Relaxed structures from a DFT study of these cases:
- a 2-atom Pt cluster on bare θ-TaN(0001), ending in Ta
- a single Pt adatom on bare θ-TaN(0001), ending in Ta
- a 3-atom Pt cluster on bare θ-TaN(0001), ending in Ta
- a 4-atom Pt cluster on bare θ-TaN(0001), ending in Ta
- a 5-atom Pt cluster on bare θ-TaN(0001), ending in Ta
- a 6-atom Pt cluster on bare θ-TaN(0001), ending in Ta

They can include metastable forms and reference structures, such as a clean host or a free molecule. Learned potentials proposed many of the starting structures, and made any amorphous part.

A slab (N36PtTa48), relaxed in PBEsol with the first 36 atoms held:
85
Lattice="10.1499 0 0 -5.0749 8.79 0 0 0 27.1" pbc="T T F"
Ta 0 0 2
Ta 5.075 0 2
Ta 2.537 1.465 2
Ta 7.612 1.465 2
Ta 0 2.93 2
Ta 5.075 2.93 2
Ta -2.538 4.395 2
Ta 2.537 4.395 2
Ta 0 5.86 2
Ta 5.075 5.86 2
Ta -2.538 7.325 2
Ta 2.537 7.325 2
N 3.383 0 3.44
N 8.458 0 3.44
N 0.846 1.465 3.44
N 5.921 1.465 3.44
N -1.692 2.93 3.44
N 3.383 2.93 3.44
N 0.846 4.395 3.44
N 5.921 4.395 3.44
N -1.692 5.86 3.44
N 3.383 5.86 3.44
N -4.229 7.325 3.44
N 0.846 7.325 3.44
Ta 0 0 4.88
Ta 5.075 0 4.88
Ta 2.537 1.465 4.88
Ta 7.612 1.465 4.88
Ta 0 2.93 4.88
Ta 5.075 2.93 4.88
Ta -2.538 4.395 4.88
Ta 2.537 4.395 4.88
Ta 0 5.86 4.88
Ta 5.075 5.86 4.88
Ta -2.538 7.325 4.88
Ta 2.537 7.325 4.88
N 8.457 0.002 6.316
N 0.846 1.465 6.317
N 5.92 1.466 6.317
N -1.692 2.931 6.317
N 3.384 2.93 6.317
N 0.848 4.395 6.316
N 5.921 4.395 6.321
N -1.692 5.859 6.317
N 3.384 5.86 6.317
N 0.846 7.325 6.317
N 5.92 7.324 6.317
N -1.693 8.788 6.316
Ta 10.148 0.002 7.754
Ta 2.537 1.462 7.754
Ta 7.61 1.469 7.758
Ta 0.003 2.931 7.754
Ta 5.075 2.93 7.76
Ta -2.538 4.395 7.76
Ta 2.542 4.395 7.758
Ta 0.003 5.859 7.754
Ta 5.075 5.86 7.76
Ta -2.54 7.321 7.758
Ta 2.536 7.328 7.754
Ta -0.002 8.788 7.754
N 8.451 0.013 9.166
N 0.846 1.465 9.158
N 5.915 1.455 9.163
N -1.68 2.93 9.163
N 3.377 2.92 9.163
N 0.86 4.395 9.166
N 5.92 4.395 9.187
N -1.68 5.86 9.163
N 3.377 5.87 9.163
N -4.235 7.336 9.163
N 0.846 7.325 9.158
N -1.699 8.777 9.166
Ta -0.005 0.008 10.611
Ta 2.533 1.457 10.611
Ta 7.616 1.459 10.621
Ta 0.01 2.93 10.611
Ta 5.056 2.897 10.636
Ta -2.5 4.395 10.636
Ta 2.53 4.395 10.621
Ta 0.01 5.86 10.611
Ta 5.056 5.893 10.636
Ta -2.534 7.331 10.621
Ta 2.533 7.334 10.611
Ta -0.005 8.782 10.611
Pt 5.921 4.395 12.519

A slab (N36PtTa48, net moment 5.8 μB), relaxed in r2SCAN+rVV10 with the first 36 atoms held:
85
Lattice="10.1499 0 0 -5.0749 8.79 0 0 0 27.1" pbc="T T F"
Ta 0 0 2
Ta 5.075 0 2
Ta 2.537 1.465 2
Ta 7.612 1.465 2
Ta 0 2.93 2
Ta 5.075 2.93 2
Ta -2.538 4.395 2
Ta 2.537 4.395 2
Ta 0 5.86 2
Ta 5.075 5.86 2
Ta -2.538 7.325 2
Ta 2.537 7.325 2
N 3.383 0 3.44
N 8.458 0 3.44
N 0.846 1.465 3.44
N 5.921 1.465 3.44
N -1.692 2.93 3.44
N 3.383 2.93 3.44
N 0.846 4.395 3.44
N 5.921 4.395 3.44
N -1.692 5.86 3.44
N 3.383 5.86 3.44
N -4.229 7.325 3.44
N 0.846 7.325 3.44
Ta 0 0 4.88
Ta 5.075 0 4.88
Ta 2.537 1.465 4.88
Ta 7.612 1.465 4.88
Ta 0 2.93 4.88
Ta 5.075 2.93 4.88
Ta -2.538 4.395 4.88
Ta 2.537 4.395 4.88
Ta 0 5.86 4.88
Ta 5.075 5.86 4.88
Ta -2.538 7.325 4.88
Ta 2.537 7.325 4.88
N 8.457 0.002 6.322
N 0.846 1.465 6.322
N 5.92 1.466 6.323
N -1.692 2.931 6.323
N 3.384 2.93 6.323
N 0.848 4.395 6.322
N 5.92 4.395 6.327
N -1.692 5.859 6.323
N 3.384 5.86 6.323
N 0.846 7.325 6.322
N 5.92 7.324 6.323
N -1.693 8.788 6.322
Ta 10.148 0.002 7.766
Ta 2.536 1.462 7.766
Ta 7.61 1.469 7.769
Ta 0.003 2.931 7.766
Ta 5.075 2.93 7.773
Ta -2.538 4.395 7.772
Ta 2.542 4.395 7.769
Ta 0.003 5.859 7.766
Ta 5.075 5.86 7.772
Ta -2.54 7.321 7.769
Ta 2.536 7.328 7.766
Ta -0.002 8.788 7.766
N 8.451 0.012 9.181
N 0.846 1.465 9.174
N 5.913 1.455 9.178
N -1.679 2.931 9.178
N 3.378 2.919 9.178
N 0.86 4.395 9.181
N 5.921 4.395 9.206
N -1.679 5.859 9.178
N 3.378 5.872 9.178
N 0.846 7.325 9.174
N 5.913 7.335 9.178
N -1.699 8.778 9.181
Ta 10.144 0.009 10.64
Ta 2.533 1.456 10.64
Ta 7.616 1.459 10.648
Ta 0.01 2.931 10.64
Ta 2.53 4.395 10.648
Ta 0.01 5.859 10.64
Ta -2.534 7.331 10.648
Ta 2.533 7.335 10.64
Ta -0.006 8.781 10.64
Ta 5.055 2.897 10.668
Ta -2.499 4.395 10.668
Ta 5.055 5.893 10.668
Pt 5.921 4.395 12.555

A slab (N36PtTa48), relaxed in RPBE with the first 36 atoms held:
85
Lattice="10.1499 0 0 -5.0749 8.79 0 0 0 27.1" pbc="T T F"
Ta 0 0 2
Ta 5.075 0 2
Ta 2.537 1.465 2
Ta 7.612 1.465 2
Ta 0 2.93 2
Ta 5.075 2.93 2
Ta -2.538 4.395 2
Ta 2.537 4.395 2
Ta 0 5.86 2
Ta 5.075 5.86 2
Ta -2.538 7.325 2
Ta 2.537 7.325 2
N 3.383 0 3.44
N 8.458 0 3.44
N 0.846 1.465 3.44
N 5.921 1.465 3.44
N -1.692 2.93 3.44
N 3.383 2.93 3.44
N 0.846 4.395 3.44
N 5.921 4.395 3.44
N -1.692 5.86 3.44
N 3.383 5.86 3.44
N -4.229 7.325 3.44
N 0.846 7.325 3.44
Ta 0 0 4.88
Ta 5.075 0 4.88
Ta 2.537 1.465 4.88
Ta 7.612 1.465 4.88
Ta 0 2.93 4.88
Ta 5.075 2.93 4.88
Ta -2.538 4.395 4.88
Ta 2.537 4.395 4.88
Ta 0 5.86 4.88
Ta 5.075 5.86 4.88
Ta -2.538 7.325 4.88
Ta 2.537 7.325 4.88
N 8.457 0.002 6.344
N 0.846 1.465 6.345
N 5.92 1.466 6.346
N -1.692 2.931 6.346
N 3.384 2.93 6.346
N 0.848 4.395 6.344
N 5.92 4.395 6.35
N -1.692 5.859 6.346
N 3.384 5.86 6.346
N 0.846 7.325 6.345
N 5.92 7.324 6.346
N -1.693 8.788 6.344
Ta 10.148 0.002 7.809
Ta 2.537 1.462 7.809
Ta 7.61 1.469 7.813
Ta 0.002 2.931 7.809
Ta 5.075 2.93 7.817
Ta -2.538 4.395 7.817
Ta 2.542 4.395 7.813
Ta 0.002 5.859 7.809
Ta 5.075 5.86 7.817
Ta -2.54 7.321 7.813
Ta 2.537 7.328 7.809
Ta -0.002 8.788 7.809
N 8.451 0.012 9.25
N 0.846 1.465 9.24
N 5.915 1.455 9.247
N -1.681 2.93 9.247
N 3.378 2.92 9.247
N 0.86 4.395 9.25
N -1.681 5.86 9.247
N 3.377 5.87 9.247
N -4.235 7.335 9.247
N 0.846 7.325 9.24
N -1.699 8.778 9.25
N 5.92 4.395 9.272
Ta -0.005 0.009 10.723
Ta 2.532 1.456 10.723
Ta 7.616 1.458 10.733
Ta 0.01 2.93 10.723
Ta 2.529 4.395 10.733
Ta 0.01 5.86 10.723
Ta -2.534 7.332 10.733
Ta 2.532 7.334 10.723
Ta -0.005 8.781 10.723
Ta 5.057 2.899 10.755
Ta -2.502 4.395 10.755
Ta 5.057 5.891 10.755
Pt 5.921 4.395 12.699

A slab (N36Pt2Ta48), relaxed in PBEsol with the first 36 atoms held:
86
Lattice="10.1499 0 0 -5.0749 8.79 0 0 0 27.1" pbc="T T F"
Ta 0 0 2
Ta 5.075 0 2
Ta 2.537 1.465 2
Ta 7.612 1.465 2
Ta 0 2.93 2
Ta 5.075 2.93 2
Ta -2.538 4.395 2
Ta 2.537 4.395 2
Ta 0 5.86 2
Ta 5.075 5.86 2
Ta -2.538 7.325 2
Ta 2.537 7.325 2
N 3.383 0 3.44
N 8.458 0 3.44
N 0.846 1.465 3.44
N 5.921 1.465 3.44
N -1.692 2.93 3.44
N 3.383 2.93 3.44
N 0.846 4.395 3.44
N 5.921 4.395 3.44
N -1.692 5.86 3.44
N 3.383 5.86 3.44
N -4.229 7.325 3.44
N 0.846 7.325 3.44
Ta 0 0 4.88
Ta 5.075 0 4.88
Ta 2.537 1.465 4.88
Ta 7.612 1.465 4.88
Ta 0 2.93 4.88
Ta 5.075 2.93 4.88
Ta -2.538 4.395 4.88
Ta 2.537 4.395 4.88
Ta 0 5.86 4.88
Ta 5.075 5.86 4.88
Ta -2.538 7.325 4.88
Ta 2.537 7.325 4.88
N 8.457 0.002 6.316
N 0.848 1.465 6.316
N 5.92 1.465 6.321
N -1.692 2.93 6.317
N 3.384 2.93 6.316
N 0.848 4.395 6.316
N 5.92 4.395 6.321
N -1.693 5.858 6.316
N 3.383 5.862 6.317
N 0.845 7.326 6.317
N 5.92 7.324 6.317
N -1.692 8.788 6.317
Ta 0.001 0.001 7.751
Ta 2.54 1.463 7.755
Ta 7.611 1.468 7.76
Ta 0.005 2.93 7.751
Ta 5.075 2.93 7.76
Ta 2.54 4.398 7.755
Ta 7.611 4.392 7.76
Ta 0.001 5.859 7.751
Ta 5.073 5.862 7.759
Ta -2.54 7.32 7.757
Ta 2.534 7.33 7.757
Ta -0.003 8.788 7.759
N 8.463 0.007 9.16
N 0.859 1.465 9.159
N 5.911 1.456 9.185
N -1.672 2.93 9.162
N 3.371 2.93 9.161
N 0.858 4.395 9.159
N 5.911 4.404 9.185
N -1.686 5.852 9.16
N 3.369 5.878 9.167
N 0.839 7.316 9.159
N 5.914 7.334 9.158
N -1.706 8.772 9.167
Ta 0.006 0.006 10.605
Ta 2.526 1.449 10.616
Ta 7.662 1.452 10.638
Ta 0.019 2.93 10.608
Ta 5.026 2.93 10.629
Ta -2.488 4.408 10.638
Ta 2.526 4.411 10.616
Ta 0.005 5.854 10.605
Ta 5.049 5.895 10.638
Ta -2.54 7.311 10.624
Ta 2.535 7.339 10.624
Ta -0.025 8.756 10.639
Pt 5.955 1.454 12.536
Pt 5.955 4.408 12.536

A slab (N36Pt2Ta48, net moment 3.9 μB), relaxed in r2SCAN+rVV10 with the first 36 atoms held:
86
Lattice="10.1499 0 0 -5.0749 8.79 0 0 0 27.1" pbc="T T F"
Ta 0 0 2
Ta 5.075 0 2
Ta 2.537 1.465 2
Ta 7.612 1.465 2
Ta 0 2.93 2
Ta 5.075 2.93 2
Ta -2.538 4.395 2
Ta 2.537 4.395 2
Ta 0 5.86 2
Ta 5.075 5.86 2
Ta -2.538 7.325 2
Ta 2.537 7.325 2
N 3.383 0 3.44
N 8.458 0 3.44
N 0.846 1.465 3.44
N 5.921 1.465 3.44
N -1.692 2.93 3.44
N 3.383 2.93 3.44
N 0.846 4.395 3.44
N 5.921 4.395 3.44
N -1.692 5.86 3.44
N 3.383 5.86 3.44
N -4.229 7.325 3.44
N 0.846 7.325 3.44
Ta 0 0 4.88
Ta 5.075 0 4.88
Ta 2.537 1.465 4.88
Ta 7.612 1.465 4.88
Ta 0 2.93 4.88
Ta 5.075 2.93 4.88
Ta -2.538 4.395 4.88
Ta 2.537 4.395 4.88
Ta 0 5.86 4.88
Ta 5.075 5.86 4.88
Ta -2.538 7.325 4.88
Ta 2.537 7.325 4.88
N 8.457 0.002 6.321
N 0.848 1.465 6.32
N 5.92 1.465 6.327
N -1.692 2.93 6.322
N 3.384 2.93 6.322
N 0.848 4.395 6.32
N 5.92 4.395 6.327
N -1.693 5.858 6.321
N 3.383 5.862 6.322
N 0.845 7.326 6.323
N 5.92 7.324 6.323
N -1.692 8.788 6.322
Ta 0 0.001 7.762
Ta 2.54 1.462 7.766
Ta 7.61 1.469 7.772
Ta 0.005 2.93 7.762
Ta 5.075 2.93 7.775
Ta 2.54 4.397 7.766
Ta 7.61 4.391 7.772
Ta 0 5.859 7.762
Ta 5.073 5.861 7.772
Ta -2.541 7.319 7.768
Ta 2.534 7.331 7.768
Ta -0.002 8.789 7.772
N 8.464 0.008 9.175
N 0.858 1.464 9.174
N 5.911 1.457 9.206
N -1.671 2.93 9.178
N 3.371 2.93 9.176
N 0.858 4.396 9.174
N 5.911 4.403 9.206
N -1.686 5.852 9.175
N 3.369 5.879 9.182
N 0.838 7.317 9.174
N 5.913 7.333 9.174
N -1.706 8.771 9.182
Ta 0.007 0.006 10.632
Ta 2.526 1.447 10.642
Ta 0.022 2.93 10.635
Ta 2.526 4.412 10.642
Ta 0.007 5.854 10.631
Ta 7.666 1.45 10.667
Ta 5.019 2.93 10.663
Ta -2.485 4.41 10.667
Ta 5.046 5.894 10.668
Ta -2.541 7.309 10.652
Ta 2.534 7.341 10.651
Ta -0.029 8.756 10.668
Pt 5.965 1.443 12.571
Pt 5.965 4.417 12.571

A slab (N36Pt2Ta48), relaxed in RPBE with the first 36 atoms held:
86
Lattice="10.1499 0 0 -5.0749 8.79 0 0 0 27.1" pbc="T T F"
Ta 0 0 2
Ta 5.075 0 2
Ta 2.537 1.465 2
Ta 7.612 1.465 2
Ta 0 2.93 2
Ta 5.075 2.93 2
Ta -2.538 4.395 2
Ta 2.537 4.395 2
Ta 0 5.86 2
Ta 5.075 5.86 2
Ta -2.538 7.325 2
Ta 2.537 7.325 2
N 3.383 0 3.44
N 8.458 0 3.44
N 0.846 1.465 3.44
N 5.921 1.465 3.44
N -1.692 2.93 3.44
N 3.383 2.93 3.44
N 0.846 4.395 3.44
N 5.921 4.395 3.44
N -1.692 5.86 3.44
N 3.383 5.86 3.44
N -4.229 7.325 3.44
N 0.846 7.325 3.44
Ta 0 0 4.88
Ta 5.075 0 4.88
Ta 2.537 1.465 4.88
Ta 7.612 1.465 4.88
Ta 0 2.93 4.88
Ta 5.075 2.93 4.88
Ta -2.538 4.395 4.88
Ta 2.537 4.395 4.88
Ta 0 5.86 4.88
Ta 5.075 5.86 4.88
Ta -2.538 7.325 4.88
Ta 2.537 7.325 4.88
N 8.456 0.002 6.344
N 0.848 1.465 6.344
N 5.92 1.466 6.35
N -1.692 2.93 6.345
N 3.386 2.93 6.346
N 0.848 4.395 6.344
N 5.92 4.394 6.35
N -1.694 5.858 6.344
N 3.383 5.862 6.345
N 0.845 7.326 6.345
N 5.92 7.324 6.345
N -1.692 8.788 6.345
Ta 0 0.002 7.805
Ta 2.541 1.463 7.81
Ta 7.61 1.468 7.816
Ta 0.004 2.93 7.806
Ta 5.076 2.93 7.822
Ta 2.541 4.397 7.81
Ta 7.61 4.391 7.816
Ta 0 5.859 7.805
Ta 5.073 5.861 7.815
Ta -2.541 7.32 7.811
Ta 2.534 7.33 7.811
Ta -0.002 8.789 7.815
N 8.462 0.009 9.244
N 0.858 1.465 9.242
N -1.673 2.93 9.246
N 3.375 2.93 9.248
N 0.858 4.395 9.242
N -1.688 5.851 9.244
N 3.37 5.878 9.249
N 0.839 7.316 9.241
N 5.913 7.334 9.241
N -1.705 8.772 9.249
N 5.911 1.456 9.272
N 5.911 4.404 9.273
Ta 0.005 0.007 10.715
Ta 2.527 1.45 10.725
Ta 0.017 2.93 10.718
Ta 2.526 4.41 10.725
Ta 0.005 5.854 10.714
Ta -2.541 7.313 10.733
Ta 2.534 7.337 10.733
Ta 7.658 1.451 10.753
Ta 5.033 2.93 10.762
Ta -2.493 4.409 10.753
Ta 5.049 5.894 10.751
Ta -0.026 8.756 10.751
Pt 5.964 1.416 12.719
Pt 5.963 4.445 12.719

A slab (N36Pt3Ta48), relaxed in PBEsol with the first 36 atoms held:
87
Lattice="10.1499 0 0 -5.0749 8.79 0 0 0 27.1" pbc="T T F"
Ta 0 0 2
Ta 5.075 0 2
Ta 2.537 1.465 2
Ta 7.612 1.465 2
Ta 0 2.93 2
Ta 5.075 2.93 2
Ta -2.538 4.395 2
Ta 2.537 4.395 2
Ta 0 5.86 2
Ta 5.075 5.86 2
Ta -2.538 7.325 2
Ta 2.537 7.325 2
N 3.383 0 3.44
N 8.458 0 3.44
N 0.846 1.465 3.44
N 5.921 1.465 3.44
N -1.692 2.93 3.44
N 3.383 2.93 3.44
N 0.846 4.395 3.44
N 5.921 4.395 3.44
N -1.692 5.86 3.44
N 3.383 5.86 3.44
N -4.229 7.325 3.44
N 0.846 7.325 3.44
Ta 0 0 4.88
Ta 5.075 0 4.88
Ta 2.537 1.465 4.88
Ta 7.612 1.465 4.88
Ta 0 2.93 4.88
Ta 5.075 2.93 4.88
Ta -2.538 4.395 4.88
Ta 2.537 4.395 4.88
Ta 0 5.86 4.88
Ta 5.075 5.86 4.88
Ta -2.538 7.325 4.88
Ta 2.537 7.325 4.88
N 3.383 0.002 6.316
N 0.846 1.465 6.321
N 5.922 1.463 6.316
N 3.382 2.932 6.316
N 8.458 2.928 6.316
N 0.845 4.395 6.32
N 5.922 4.395 6.315
N -1.692 5.862 6.316
N 3.382 5.858 6.316
N -4.228 7.327 6.316
N 0.846 7.325 6.32
N 3.383 8.788 6.317
Ta 5.077 2.93 7.749
Ta 5.077 5.86 7.749
Ta 0.001 -0.001 7.758
Ta 5.076 0.001 7.758
Ta 2.536 1.469 7.758
Ta 7.613 1.46 7.757
Ta -0.002 2.928 7.758
Ta -2.538 4.395 7.75
Ta 2.534 4.395 7.761
Ta -0.002 5.862 7.757
Ta -2.537 7.33 7.757
Ta 2.536 7.321 7.758
N 3.385 0.013 9.162
N 0.838 1.457 9.178
N 5.927 1.472 9.163
N 3.397 2.94 9.159
N 8.437 2.922 9.162
N 0.825 4.395 9.179
N 5.928 4.395 9.153
N -1.713 5.869 9.162
N 3.397 5.851 9.159
N -4.224 7.319 9.163
N 0.838 7.334 9.178
N 3.386 8.778 9.162
Ta 5.074 0.022 10.642
Ta 7.604 1.444 10.627
Ta 2.584 1.471 10.635
Ta -0.057 2.932 10.627
Ta 5.088 2.932 10.601
Ta 7.586 4.395 10.603
Ta -0.057 5.859 10.627
Ta 5.088 5.858 10.601
Ta -2.547 7.346 10.627
Ta 2.585 7.32 10.636
Ta 5.074 8.769 10.643
Ta 2.588 4.396 10.653
Pt 0.919 1.532 12.537
Pt 0.917 7.262 12.537
Pt 0.881 4.398 12.589

A slab (N36Pt3Ta48, net moment 4 μB), relaxed in r2SCAN+rVV10 with the first 36 atoms held:
87
Lattice="10.1499 0 0 -5.0749 8.79 0 0 0 27.1" pbc="T T F"
Ta 0 0 2
Ta 5.075 0 2
Ta 2.537 1.465 2
Ta 7.612 1.465 2
Ta 0 2.93 2
Ta 5.075 2.93 2
Ta -2.538 4.395 2
Ta 2.537 4.395 2
Ta 0 5.86 2
Ta 5.075 5.86 2
Ta -2.538 7.325 2
Ta 2.537 7.325 2
N 3.383 0 3.44
N 8.458 0 3.44
N 0.846 1.465 3.44
N 5.921 1.465 3.44
N -1.692 2.93 3.44
N 3.383 2.93 3.44
N 0.846 4.395 3.44
N 5.921 4.395 3.44
N -1.692 5.86 3.44
N 3.383 5.86 3.44
N -4.229 7.325 3.44
N 0.846 7.325 3.44
Ta 0 0 4.88
Ta 5.075 0 4.88
Ta 2.537 1.465 4.88
Ta 7.612 1.465 4.88
Ta 0 2.93 4.88
Ta 5.075 2.93 4.88
Ta -2.538 4.395 4.88
Ta 2.537 4.395 4.88
Ta 0 5.86 4.88
Ta 5.075 5.86 4.88
Ta -2.538 7.325 4.88
Ta 2.537 7.325 4.88
N 3.383 0.002 6.322
N 0.846 1.465 6.327
N 5.922 1.463 6.322
N 3.381 2.932 6.322
N 8.458 2.928 6.321
N 0.845 4.395 6.327
N 5.922 4.395 6.319
N -1.692 5.862 6.321
N 3.381 5.858 6.322
N -4.228 7.327 6.322
N 0.846 7.325 6.327
N 3.383 8.788 6.322
Ta 0.001 0 7.77
Ta 5.076 0 7.77
Ta 2.536 1.47 7.77
Ta 7.614 1.459 7.767
Ta -0.002 2.928 7.771
Ta 5.077 2.93 7.758
Ta -2.537 4.395 7.76
Ta 2.534 4.395 7.775
Ta -0.002 5.862 7.771
Ta 5.077 5.86 7.758
Ta -2.536 7.331 7.767
Ta 2.536 7.32 7.77
N 3.386 0.014 9.177
N 0.838 1.457 9.199
N 5.926 1.471 9.177
N 3.398 2.94 9.175
N 8.437 2.921 9.176
N 0.824 4.395 9.202
N 5.928 4.395 9.166
N 3.398 5.85 9.175
N -1.713 5.868 9.176
N -4.224 7.319 9.177
N 0.838 7.333 9.199
N 3.385 8.776 9.177
Ta 5.091 2.934 10.625
Ta 7.586 4.395 10.627
Ta 5.091 5.857 10.626
Ta 5.073 0.022 10.671
Ta 7.603 1.441 10.652
Ta 2.587 1.47 10.664
Ta -0.063 2.93 10.658
Ta 2.59 4.395 10.683
Ta -0.063 5.859 10.658
Ta -2.547 7.349 10.652
Ta 2.587 7.32 10.664
Ta 5.073 8.767 10.67
Pt 0.925 1.523 12.57
Pt 0.884 4.395 12.624
Pt 0.926 7.267 12.57

A slab (N36Pt3Ta48), relaxed in RPBE with the first 36 atoms held:
87
Lattice="10.1499 0 0 -5.0749 8.79 0 0 0 27.1" pbc="T T F"
Ta 0 0 2
Ta 5.075 0 2
Ta 2.537 1.465 2
Ta 7.612 1.465 2
Ta 0 2.93 2
Ta 5.075 2.93 2
Ta -2.538 4.395 2
Ta 2.537 4.395 2
Ta 0 5.86 2
Ta 5.075 5.86 2
Ta -2.538 7.325 2
Ta 2.537 7.325 2
N 3.383 0 3.44
N 8.458 0 3.44
N 0.846 1.465 3.44
N 5.921 1.465 3.44
N -1.692 2.93 3.44
N 3.383 2.93 3.44
N 0.846 4.395 3.44
N 5.921 4.395 3.44
N -1.692 5.86 3.44
N 3.383 5.86 3.44
N -4.229 7.325 3.44
N 0.846 7.325 3.44
Ta 0 0 4.88
Ta 5.075 0 4.88
Ta 2.537 1.465 4.88
Ta 7.612 1.465 4.88
Ta 0 2.93 4.88
Ta 5.075 2.93 4.88
Ta -2.538 4.395 4.88
Ta 2.537 4.395 4.88
Ta 0 5.86 4.88
Ta 5.075 5.86 4.88
Ta -2.538 7.325 4.88
Ta 2.537 7.325 4.88
N 3.383 0.002 6.345
N 0.845 1.466 6.349
N 5.922 1.464 6.344
N -1.691 2.928 6.345
N 3.381 2.932 6.344
N 5.922 4.395 6.343
N -1.691 5.862 6.345
N 3.381 5.858 6.344
N -4.228 7.327 6.344
N 0.845 7.324 6.349
N 3.383 8.788 6.345
N 0.845 4.395 6.35
Ta 0 -0.001 7.812
Ta 5.075 0.001 7.812
Ta 2.536 1.47 7.814
Ta 7.614 1.46 7.811
Ta -0.001 2.929 7.818
Ta 5.076 2.931 7.802
Ta -2.536 4.395 7.805
Ta 2.534 4.395 7.819
Ta -0.001 5.861 7.818
Ta 5.076 5.86 7.802
Ta -2.536 7.33 7.811
Ta 2.536 7.321 7.814
N 3.384 0.015 9.244
N 5.926 1.472 9.243
N 3.395 2.94 9.244
N 8.441 2.921 9.248
N 5.928 4.395 9.235
N -1.709 5.869 9.248
N 3.395 5.85 9.244
N -4.224 7.318 9.243
N 3.384 8.775 9.244
N 0.838 1.457 9.266
N 0.827 4.395 9.273
N 0.838 7.333 9.266
Ta 7.602 1.448 10.735
Ta 5.087 2.935 10.709
Ta 7.587 4.395 10.713
Ta 5.087 5.855 10.709
Ta -2.548 7.342 10.735
Ta 5.069 0.029 10.75
Ta 2.58 1.468 10.75
Ta -0.053 2.926 10.755
Ta 2.581 4.395 10.77
Ta -0.053 5.864 10.755
Ta 2.58 7.322 10.751
Ta 5.069 8.761 10.75
Pt 0.92 1.47 12.712
Pt 0.919 7.32 12.712
Pt 0.879 4.395 12.771

A slab (N36Pt4Ta48), relaxed in PBEsol with the first 36 atoms held:
88
Lattice="10.1499 0 0 -5.0749 8.79 0 0 0 27.1" pbc="T T F"
Ta 0 0 2
Ta 5.075 0 2
Ta 2.537 1.465 2
Ta 7.612 1.465 2
Ta 0 2.93 2
Ta 5.075 2.93 2
Ta -2.538 4.395 2
Ta 2.537 4.395 2
Ta 0 5.86 2
Ta 5.075 5.86 2
Ta -2.538 7.325 2
Ta 2.537 7.325 2
N 3.383 0 3.44
N 8.458 0 3.44
N 0.846 1.465 3.44
N 5.921 1.465 3.44
N -1.692 2.93 3.44
N 3.383 2.93 3.44
N 0.846 4.395 3.44
N 5.921 4.395 3.44
N -1.692 5.86 3.44
N 3.383 5.86 3.44
N -4.229 7.325 3.44
N 0.846 7.325 3.44
Ta 0 0 4.88
Ta 5.075 0 4.88
Ta 2.537 1.465 4.88
Ta 7.612 1.465 4.88
Ta 0 2.93 4.88
Ta 5.075 2.93 4.88
Ta -2.538 4.395 4.88
Ta 2.537 4.395 4.88
Ta 0 5.86 4.88
Ta 5.075 5.86 4.88
Ta -2.538 7.325 4.88
Ta 2.537 7.325 4.88
N 3.381 0 6.316
N 8.457 0 6.315
N 0.846 1.464 6.32
N 5.921 1.467 6.316
N -1.692 2.932 6.315
N 3.384 2.928 6.317
N 0.847 4.395 6.32
N 5.922 4.395 6.32
N -1.691 5.862 6.317
N 3.383 5.858 6.315
N -4.229 7.326 6.32
N 0.846 7.323 6.316
Ta 5.075 0 7.747
Ta 10.146 0 7.755
Ta 2.535 1.463 7.761
Ta 7.611 1.468 7.752
Ta 0.001 2.931 7.755
Ta 5.077 2.929 7.757
Ta -2.536 4.4 7.757
Ta 2.539 4.39 7.757
Ta 0.002 5.861 7.757
Ta 5.076 5.86 7.755
Ta -2.54 7.327 7.761
Ta 2.536 7.322 7.752
N 3.391 0 9.159
N 8.428 0 9.163
N 0.827 1.463 9.174
N 5.923 1.46 9.159
N 3.392 2.914 9.163
N 8.451 2.934 9.154
N 0.85 4.402 9.182
N 5.925 4.388 9.182
N -1.683 5.876 9.164
N 3.377 5.856 9.154
N 0.848 7.33 9.159
N 5.902 7.327 9.174
Ta 5.079 0 10.592
Ta 10.082 0 10.626
Ta 7.588 1.473 10.616
Ta -0.04 2.914 10.626
Ta 5.08 2.918 10.646
Ta -2.491 4.406 10.631
Ta 2.584 4.385 10.631
Ta 0.006 5.872 10.646
Ta 5.035 5.876 10.626
Ta 2.513 7.317 10.616
Ta 2.585 1.446 10.653
Ta -2.49 7.344 10.653
Pt 0.935 4.286 12.538
Pt 6.009 4.501 12.538
Pt 0.899 1.403 12.591
Pt -4.176 7.388 12.591
